Relaxed structures from a DFT study of H2Se adsorbed on bare W(110)

They can include metastable forms and reference structures, such as a clean host or a free molecule. Learned potentials proposed many of the starting structures, and made any amorphous part.

A slab (H2SeW64), relaxed in r2SCAN+rVV10 with the first 32 atoms held:
67
Lattice="10.9511 0 0 -3.6504 10.3248 0 0 0 24" pbc="T T F"
W 0.913 1.291 5
W 3.65 1.291 5
W 6.388 1.291 5
W 9.126 1.291 5
W 0 3.872 5
W 2.738 3.872 5
W 5.476 3.872 5
W 8.213 3.872 5
W -0.913 6.453 5
W 1.825 6.453 5
W 4.563 6.453 5
W 7.301 6.453 5
W -1.825 9.034 5
W 0.913 9.034 5
W 3.65 9.034 5
W 6.388 9.034 5
W 0 0 7.235
W 2.738 0 7.235
W 5.476 0 7.235
W 8.213 0 7.235
W -0.913 2.581 7.235
W 1.825 2.581 7.235
W 4.563 2.581 7.235
W 7.301 2.581 7.235
W -1.825 5.162 7.235
W 0.913 5.162 7.235
W 3.65 5.162 7.235
W 6.388 5.162 7.235
W -2.738 7.744 7.235
W 0 7.744 7.235
W 2.738 7.744 7.235
W 5.476 7.744 7.235
W 0.901 1.291 9.478
W 3.637 1.269 9.453
W 6.38 1.296 9.493
W 9.111 1.301 9.483
W -0.001 3.871 9.471
W 2.746 3.867 9.491
W 5.469 3.877 9.485
W 8.206 3.878 9.493
W 1.841 6.442 9.482
W 4.57 6.447 9.491
W -0.903 6.452 9.479
W 7.317 6.473 9.452
W -1.829 9.038 9.474
W 0.917 9.026 9.479
W 3.651 9.035 9.471
W 6.384 9.045 9.478
W 8.186 0.019 11.644
W 10.945 0.005 11.644
W 1.791 2.587 11.629
W 10.011 2.602 11.644
W -1.796 5.167 11.645
W 0.93 5.152 11.642
W 0.021 7.729 11.639
W 2.754 7.731 11.642
W -2.738 7.769 11.642
W 5.459 7.774 11.628
W -0.937 10.317 11.642
W 1.832 10.296 11.646
W 4.51 2.53 11.671
W 7.309 2.576 11.692
W 3.655 5.16 11.719
W 6.42 5.23 11.671
H 4.188 0.856 12.75
H 7.89 6.091 12.75
Se 5.339 3.969 13.578

A slab (H2SeW64), relaxed in r2SCAN+rVV10 with the first 32 atoms held:
67
Lattice="10.9511 0 0 -3.6504 10.3248 0 0 0 24" pbc="T T F"
W 0.913 1.291 5
W 3.65 1.291 5
W 6.388 1.291 5
W 9.126 1.291 5
W 0 3.872 5
W 2.738 3.872 5
W 5.476 3.872 5
W 8.213 3.872 5
W -0.913 6.453 5
W 1.825 6.453 5
W 4.563 6.453 5
W 7.301 6.453 5
W -1.825 9.034 5
W 0.913 9.034 5
W 3.65 9.034 5
W 6.388 9.034 5
W 0 0 7.235
W 2.738 0 7.235
W 5.476 0 7.235
W 8.213 0 7.235
W -0.913 2.581 7.235
W 1.825 2.581 7.235
W 4.563 2.581 7.235
W 7.301 2.581 7.235
W -1.825 5.162 7.235
W 0.913 5.162 7.235
W 3.65 5.162 7.235
W 6.388 5.162 7.235
W -2.738 7.744 7.235
W 0 7.744 7.235
W 2.738 7.744 7.235
W 5.476 7.744 7.235
W 0.913 1.29 9.48
W 3.652 1.289 9.479
W 6.388 1.291 9.475
W 9.126 1.291 9.48
W -0.002 3.873 9.476
W 2.733 3.868 9.471
W 5.467 3.878 9.483
W 8.213 3.871 9.475
W 1.835 6.446 9.484
W -0.911 6.453 9.476
W 4.564 6.459 9.471
W 7.303 6.451 9.479
W -1.824 9.034 9.481
W 0.913 9.033 9.476
W 3.648 9.036 9.476
W 6.389 9.034 9.48
W 8.213 0.003 11.642
W 1.819 2.569 11.629
W 4.569 2.561 11.627
W 7.298 2.583 11.643
W 10.035 2.58 11.642
W -1.821 5.161 11.645
W 0.904 5.155 11.634
W 6.409 5.164 11.627
W -2.733 7.747 11.645
W 0.004 7.741 11.643
W 2.741 7.754 11.634
W 5.484 7.753 11.629
W -0.915 10.319 11.646
W 1.828 10.322 11.645
W 0 0 11.65
W 3.644 5.166 11.721
Se 3.731 5.11 14.366
H 3.898 3.689 14.754
H 5.132 5.407 14.752

A slab (H2SeW64), relaxed in r2SCAN+rVV10 with the first 32 atoms held:
67
Lattice="10.9511 0 0 -3.6504 10.3248 0 0 0 24" pbc="T T F"
W 0.913 1.291 5
W 3.65 1.291 5
W 6.388 1.291 5
W 9.126 1.291 5
W 0 3.872 5
W 2.738 3.872 5
W 5.476 3.872 5
W 8.213 3.872 5
W -0.913 6.453 5
W 1.825 6.453 5
W 4.563 6.453 5
W 7.301 6.453 5
W -1.825 9.034 5
W 0.913 9.034 5
W 3.65 9.034 5
W 6.388 9.034 5
W 0 0 7.235
W 2.738 0 7.235
W 5.476 0 7.235
W 8.213 0 7.235
W -0.913 2.581 7.235
W 1.825 2.581 7.235
W 4.563 2.581 7.235
W 7.301 2.581 7.235
W -1.825 5.162 7.235
W 0.913 5.162 7.235
W 3.65 5.162 7.235
W 6.388 5.162 7.235
W -2.738 7.744 7.235
W 0 7.744 7.235
W 2.738 7.744 7.235
W 5.476 7.744 7.235
W 0.906 1.291 9.476
W 3.633 1.28 9.459
W 6.378 1.296 9.494
W 9.118 1.296 9.478
W -0.002 3.872 9.472
W 2.743 3.871 9.49
W 5.482 3.87 9.499
W 8.207 3.883 9.483
W 1.831 6.45 9.478
W 4.571 6.449 9.49
W -0.91 6.453 9.479
W 7.304 6.468 9.46
W -1.828 9.034 9.478
W 0.909 9.034 9.477
W 3.653 9.037 9.472
W 6.386 9.043 9.469
W 2.731 0.01 11.63
W 1.816 2.586 11.638
W 10.031 2.583 11.635
W -1.822 5.157 11.629
W 0.912 5.161 11.642
W -2.735 7.735 11.628
W 2.725 7.746 11.631
W -0.011 7.756 11.64
W 1.801 10.315 11.649
W 4.558 10.32 11.648
W 7.28 10.322 11.632
W 4.491 2.556 11.673
W 7.33 2.585 11.722
W 3.593 5.181 11.685
W 6.419 5.197 11.696
W 5.464 7.768 11.652
H 5.154 6.196 12.725
H 6.955 0.872 12.761
Se 5.846 3.543 13.599

A slab (H2SeW64), relaxed in rev-vdW-DF2 with the first 32 atoms held:
67
Lattice="10.9873 0 0 -3.6624 10.3589 0 0 0 24.0792" pbc="T T F"
W 0.916 1.295 5.016
W 3.662 1.295 5.016
W 6.409 1.295 5.016
W 9.156 1.295 5.016
W 0 3.885 5.016
W 2.747 3.885 5.016
W 5.494 3.885 5.016
W 8.24 3.885 5.016
W -0.916 6.474 5.016
W 1.831 6.474 5.016
W 4.578 6.474 5.016
W 7.325 6.474 5.016
W -1.831 9.064 5.016
W 0.916 9.064 5.016
W 3.662 9.064 5.016
W 6.409 9.064 5.016
W 0 0 7.259
W 2.747 0 7.259
W 5.494 0 7.259
W 8.24 0 7.259
W -0.916 2.59 7.259
W 1.831 2.59 7.259
W 4.578 2.59 7.259
W 7.325 2.59 7.259
W -1.831 5.179 7.259
W 0.916 5.179 7.259
W 3.662 5.179 7.259
W 6.409 5.179 7.259
W -2.747 7.77 7.259
W 0 7.77 7.259
W 2.747 7.77 7.259
W 5.494 7.77 7.259
W 0.916 1.296 9.508
W 3.662 1.294 9.508
W 6.411 1.292 9.501
W 9.155 1.298 9.502
W -0.001 3.885 9.505
W 2.744 3.885 9.503
W 5.494 3.873 9.498
W 8.233 3.889 9.509
W -0.914 6.472 9.499
W 1.829 6.476 9.5
W 4.585 6.472 9.514
W 7.318 6.476 9.513
W -1.829 9.063 9.504
W 0.916 9.063 9.505
W 3.669 9.059 9.509
W 6.409 9.075 9.498
W 3.635 5.161 11.646
W -2.72 7.788 11.646
W 0.004 0.011 11.668
W 2.748 0.001 11.68
W 8.237 0.005 11.674
W -0.916 2.593 11.674
W 1.831 2.588 11.68
W 4.575 2.579 11.668
W 7.328 2.585 11.675
W 6.439 5.14 11.72
W -1.816 5.189 11.677
W 0.91 5.181 11.677
W 0.006 7.767 11.677
W 2.731 7.76 11.677
W 5.464 7.809 11.72
W 1.832 10.355 11.674
Se 5.947 6.474 13.908
H 4.887 6.137 14.941
H 7.005 6.812 14.943

A slab (H2SeW64), relaxed in vdW-DF2 with the first 32 atoms held:
67
Lattice="11.2424 0 0 -3.7475 10.5994 0 0 0 24.6384" pbc="T T F"
W 0.937 1.325 5.133
W 3.747 1.325 5.133
W 6.558 1.325 5.133
W 9.369 1.325 5.133
W 0 3.975 5.133
W 2.811 3.975 5.133
W 5.622 3.975 5.133
W 8.431 3.975 5.133
W -0.937 6.625 5.133
W 1.873 6.625 5.133
W 4.684 6.625 5.133
W 7.495 6.625 5.133
W -1.874 9.274 5.133
W 0.937 9.274 5.133
W 3.747 9.274 5.133
W 6.558 9.274 5.133
W 0 0 7.427
W 2.811 0 7.427
W 5.622 0 7.427
W 8.431 0 7.427
W -0.937 2.65 7.427
W 1.873 2.65 7.427
W 4.684 2.65 7.427
W 7.495 2.65 7.427
W -1.874 5.299 7.427
W 0.937 5.299 7.427
W 3.747 5.299 7.427
W 6.558 5.299 7.427
W -2.811 7.95 7.427
W 0 7.95 7.427
W 2.811 7.95 7.427
W 5.622 7.95 7.427
W 0.937 1.325 9.731
W 3.749 1.325 9.731
W 6.559 1.322 9.729
W 9.369 1.326 9.726
W -0.001 3.974 9.726
W 2.808 3.975 9.728
W 5.62 3.973 9.727
W 8.42 3.983 9.736
W -0.934 6.624 9.729
W 1.875 6.625 9.726
W 4.697 6.616 9.735
W 7.496 6.627 9.727
W -1.874 9.273 9.731
W 0.937 9.274 9.732
W 3.747 9.273 9.726
W 6.557 9.277 9.728
W 4.677 2.636 11.94
W 7.495 2.63 11.935
W -1.855 5.306 11.935
W 3.733 5.29 11.937
W 2.816 7.945 11.949
W -2.799 7.961 11.94
W 5.626 7.967 11.936
W 0 0.004 11.951
W 2.811 0 11.959
W 1.87 2.648 11.951
W 10.303 2.652 11.95
W 0.939 5.299 11.951
W 6.556 5.301 12.043
W 0.005 7.952 11.952
W 1.873 10.594 11.952
W 4.686 10.598 11.951
Se 6.42 5.4 14.849
H 6.576 3.978 15.298
H 7.814 5.716 15.301

A slab (H2SeW64), relaxed in RPBE with the first 32 atoms held:
67
Lattice="11.0749 0 0 -3.6916 10.4415 0 0 0 24.2712" pbc="T T F"
W 0.923 1.306 5.057
W 3.691 1.306 5.057
W 6.46 1.306 5.057
W 9.229 1.306 5.057
W 0 3.916 5.057
W 2.769 3.916 5.057
W 5.538 3.916 5.057
W 8.306 3.916 5.057
W -0.923 6.526 5.057
W 1.846 6.526 5.057
W 4.615 6.526 5.057
W 7.383 6.526 5.057
W -1.846 9.136 5.057
W 0.923 9.136 5.057
W 3.691 9.136 5.057
W 6.46 9.136 5.057
W 0 0 7.317
W 2.769 0 7.317
W 5.538 0 7.317
W 8.306 0 7.317
W -0.923 2.61 7.317
W 1.846 2.61 7.317
W 4.615 2.61 7.317
W 7.384 2.61 7.317
W -1.846 5.22 7.317
W 0.923 5.22 7.317
W 3.691 5.22 7.317
W 6.46 5.22 7.317
W -2.769 7.831 7.317
W 0 7.831 7.317
W 2.769 7.831 7.317
W 5.538 7.831 7.317
W 0.923 1.307 9.587
W 3.691 1.303 9.587
W 6.462 1.302 9.58
W 9.228 1.308 9.58
W -0.002 3.916 9.584
W 2.766 3.916 9.583
W 5.538 3.905 9.578
W 8.298 3.921 9.589
W -0.922 6.524 9.578
W 1.845 6.528 9.578
W 4.622 6.523 9.594
W 7.376 6.528 9.594
W -1.843 9.136 9.583
W 0.924 9.136 9.584
W 3.7 9.131 9.589
W 6.46 9.147 9.578
W 3.664 5.203 11.738
W -2.742 7.849 11.739
W 0.003 0.01 11.76
W 2.769 0.001 11.771
W 8.303 0.005 11.767
W -0.923 2.614 11.766
W 1.845 2.609 11.771
W 4.612 2.6 11.759
W 7.387 2.606 11.767
W -1.832 5.23 11.769
W 0.917 5.223 11.768
W 6.488 5.184 11.822
W 0.006 7.829 11.768
W 2.754 7.821 11.769
W 5.51 7.868 11.822
W 1.846 10.438 11.766
Se 5.996 6.527 14.036
H 4.947 6.194 15.079
H 7.043 6.866 15.08

A slab (H2SeW64), relaxed in rev-vdW-DF2 with the first 32 atoms held:
67
Lattice="10.9873 0 0 -3.6624 10.3589 0 0 0 24.0792" pbc="T T F"
W 0.916 1.295 5.016
W 3.662 1.295 5.016
W 6.409 1.295 5.016
W 9.156 1.295 5.016
W 0 3.885 5.016
W 2.747 3.885 5.016
W 5.494 3.885 5.016
W 8.24 3.885 5.016
W -0.916 6.474 5.016
W 1.831 6.474 5.016
W 4.578 6.474 5.016
W 7.325 6.474 5.016
W -1.831 9.064 5.016
W 0.916 9.064 5.016
W 3.662 9.064 5.016
W 6.409 9.064 5.016
W 0 0 7.259
W 2.747 0 7.259
W 5.494 0 7.259
W 8.24 0 7.259
W -0.916 2.59 7.259
W 1.831 2.59 7.259
W 4.578 2.59 7.259
W 7.325 2.59 7.259
W -1.831 5.179 7.259
W 0.916 5.179 7.259
W 3.662 5.179 7.259
W 6.409 5.179 7.259
W -2.747 7.77 7.259
W 0 7.77 7.259
W 2.747 7.77 7.259
W 5.494 7.77 7.259
W 0.916 1.289 9.507
W 3.666 1.291 9.504
W 6.406 1.302 9.504
W 9.153 1.295 9.505
W -0.018 3.865 9.472
W 2.734 3.893 9.521
W 5.477 3.894 9.514
W 8.229 3.886 9.503
W -0.907 6.471 9.516
W 1.832 6.475 9.511
W 4.569 6.485 9.514
W 7.323 6.476 9.502
W -1.813 9.053 9.514
W 0.927 9.057 9.516
W 3.677 9.086 9.472
W 6.415 9.066 9.505
W 5.494 0.021 11.669
W 8.246 0.011 11.66
W 10.979 0.007 11.689
W 1.79 2.587 11.695
W 4.578 2.589 11.679
W 7.309 2.598 11.675
W 10.044 2.609 11.656
W 0.83 5.117 11.676
W 3.655 5.195 11.75
W 6.387 5.194 11.671
W 9.13 5.18 11.67
W -2.723 7.753 11.671
W 0 7.778 11.739
W 2.795 7.835 11.678
W 5.504 7.783 11.658
W -0.874 10.326 11.679
H 1.497 0.878 12.782
H 3.315 3.488 12.804
Se 1.859 6.444 13.587

A slab (H2SeW64), relaxed in vdW-DF2 with the first 32 atoms held:
67
Lattice="11.2424 0 0 -3.7475 10.5994 0 0 0 24.6384" pbc="T T F"
W 0.937 1.325 5.133
W 3.747 1.325 5.133
W 6.558 1.325 5.133
W 9.369 1.325 5.133
W 0 3.975 5.133
W 2.811 3.975 5.133
W 5.622 3.975 5.133
W 8.431 3.975 5.133
W -0.937 6.625 5.133
W 1.873 6.625 5.133
W 4.684 6.625 5.133
W 7.495 6.625 5.133
W -1.874 9.274 5.133
W 0.937 9.274 5.133
W 3.747 9.274 5.133
W 6.558 9.274 5.133
W 0 0 7.427
W 2.811 0 7.427
W 5.622 0 7.427
W 8.431 0 7.427
W -0.937 2.65 7.427
W 1.873 2.65 7.427
W 4.684 2.65 7.427
W 7.495 2.65 7.427
W -1.874 5.299 7.427
W 0.937 5.299 7.427
W 3.747 5.299 7.427
W 6.558 5.299 7.427
W -2.811 7.95 7.427
W 0 7.95 7.427
W 2.811 7.95 7.427
W 5.622 7.95 7.427
W 0.937 1.321 9.734
W 3.751 1.321 9.728
W 6.554 1.332 9.727
W 9.366 1.325 9.729
W -0.018 3.957 9.697
W 5.603 3.984 9.738
W 8.42 3.976 9.727
W -0.927 6.62 9.741
W 1.875 6.625 9.743
W 4.674 6.636 9.739
W 7.493 6.627 9.726
W -1.856 9.264 9.738
W 0.949 9.267 9.741
W 3.761 9.296 9.697
W 6.564 9.278 9.731
W 2.795 3.985 9.751
W 5.622 0.022 11.941
W 8.439 0.012 11.937
W 10.273 2.669 11.933
W 6.534 5.319 11.946
W 9.345 5.295 11.944
W -2.789 7.929 11.945
W 5.628 7.967 11.933
W 11.228 0.004 11.968
W 4.69 2.647 11.952
W 1.815 2.652 11.967
W 7.476 2.659 11.95
W 0.844 5.232 11.966
W 3.757 5.313 12.027
W -0.015 7.972 12.01
W 2.862 8.017 11.964
W -0.889 10.561 11.953
H 1.56 0.889 13.055
H 3.425 3.564 13.076
Se 1.911 6.584 13.931

A slab (H2SeW64), relaxed in RPBE with the first 32 atoms held:
67
Lattice="11.0749 0 0 -3.6916 10.4415 0 0 0 24.2712" pbc="T T F"
W 0.923 1.306 5.057
W 3.691 1.306 5.057
W 6.46 1.306 5.057
W 9.229 1.306 5.057
W 0 3.916 5.057
W 2.769 3.916 5.057
W 5.538 3.916 5.057
W 8.306 3.916 5.057
W -0.923 6.526 5.057
W 1.846 6.526 5.057
W 4.615 6.526 5.057
W 7.383 6.526 5.057
W -1.846 9.136 5.057
W 0.923 9.136 5.057
W 3.691 9.136 5.057
W 6.46 9.136 5.057
W 0 0 7.317
W 2.769 0 7.317
W 5.538 0 7.317
W 8.306 0 7.317
W -0.923 2.61 7.317
W 1.846 2.61 7.317
W 4.615 2.61 7.317
W 7.384 2.61 7.317
W -1.846 5.22 7.317
W 0.923 5.22 7.317
W 3.691 5.22 7.317
W 6.46 5.22 7.317
W -2.769 7.831 7.317
W 0 7.831 7.317
W 2.769 7.831 7.317
W 5.538 7.831 7.317
W 0.923 1.299 9.586
W 3.694 1.302 9.583
W 6.456 1.313 9.583
W 9.226 1.305 9.583
W -0.017 3.897 9.553
W 2.755 3.924 9.602
W 5.52 3.925 9.593
W 8.294 3.917 9.582
W -0.914 6.522 9.595
W 1.846 6.527 9.593
W 4.604 6.536 9.594
W 7.381 6.528 9.581
W -1.828 9.125 9.594
W 0.934 9.13 9.596
W 6.467 9.139 9.584
W 3.705 9.158 9.552
W 10.125 2.63 11.749
W 5.537 0.021 11.761
W 8.312 0.012 11.752
W 11.067 0.006 11.783
W 1.806 2.606 11.79
W 4.612 2.612 11.774
W 7.367 2.619 11.767
W 0.838 5.157 11.777
W 3.682 5.237 11.848
W 6.438 5.236 11.764
W 9.204 5.22 11.763
W -2.745 7.813 11.764
W 0 7.84 11.835
W 5.547 7.845 11.751
W 2.817 7.896 11.777
W -0.883 10.409 11.773
H 1.51 0.882 12.872
H 3.344 3.515 12.896
Se 1.864 6.503 13.7
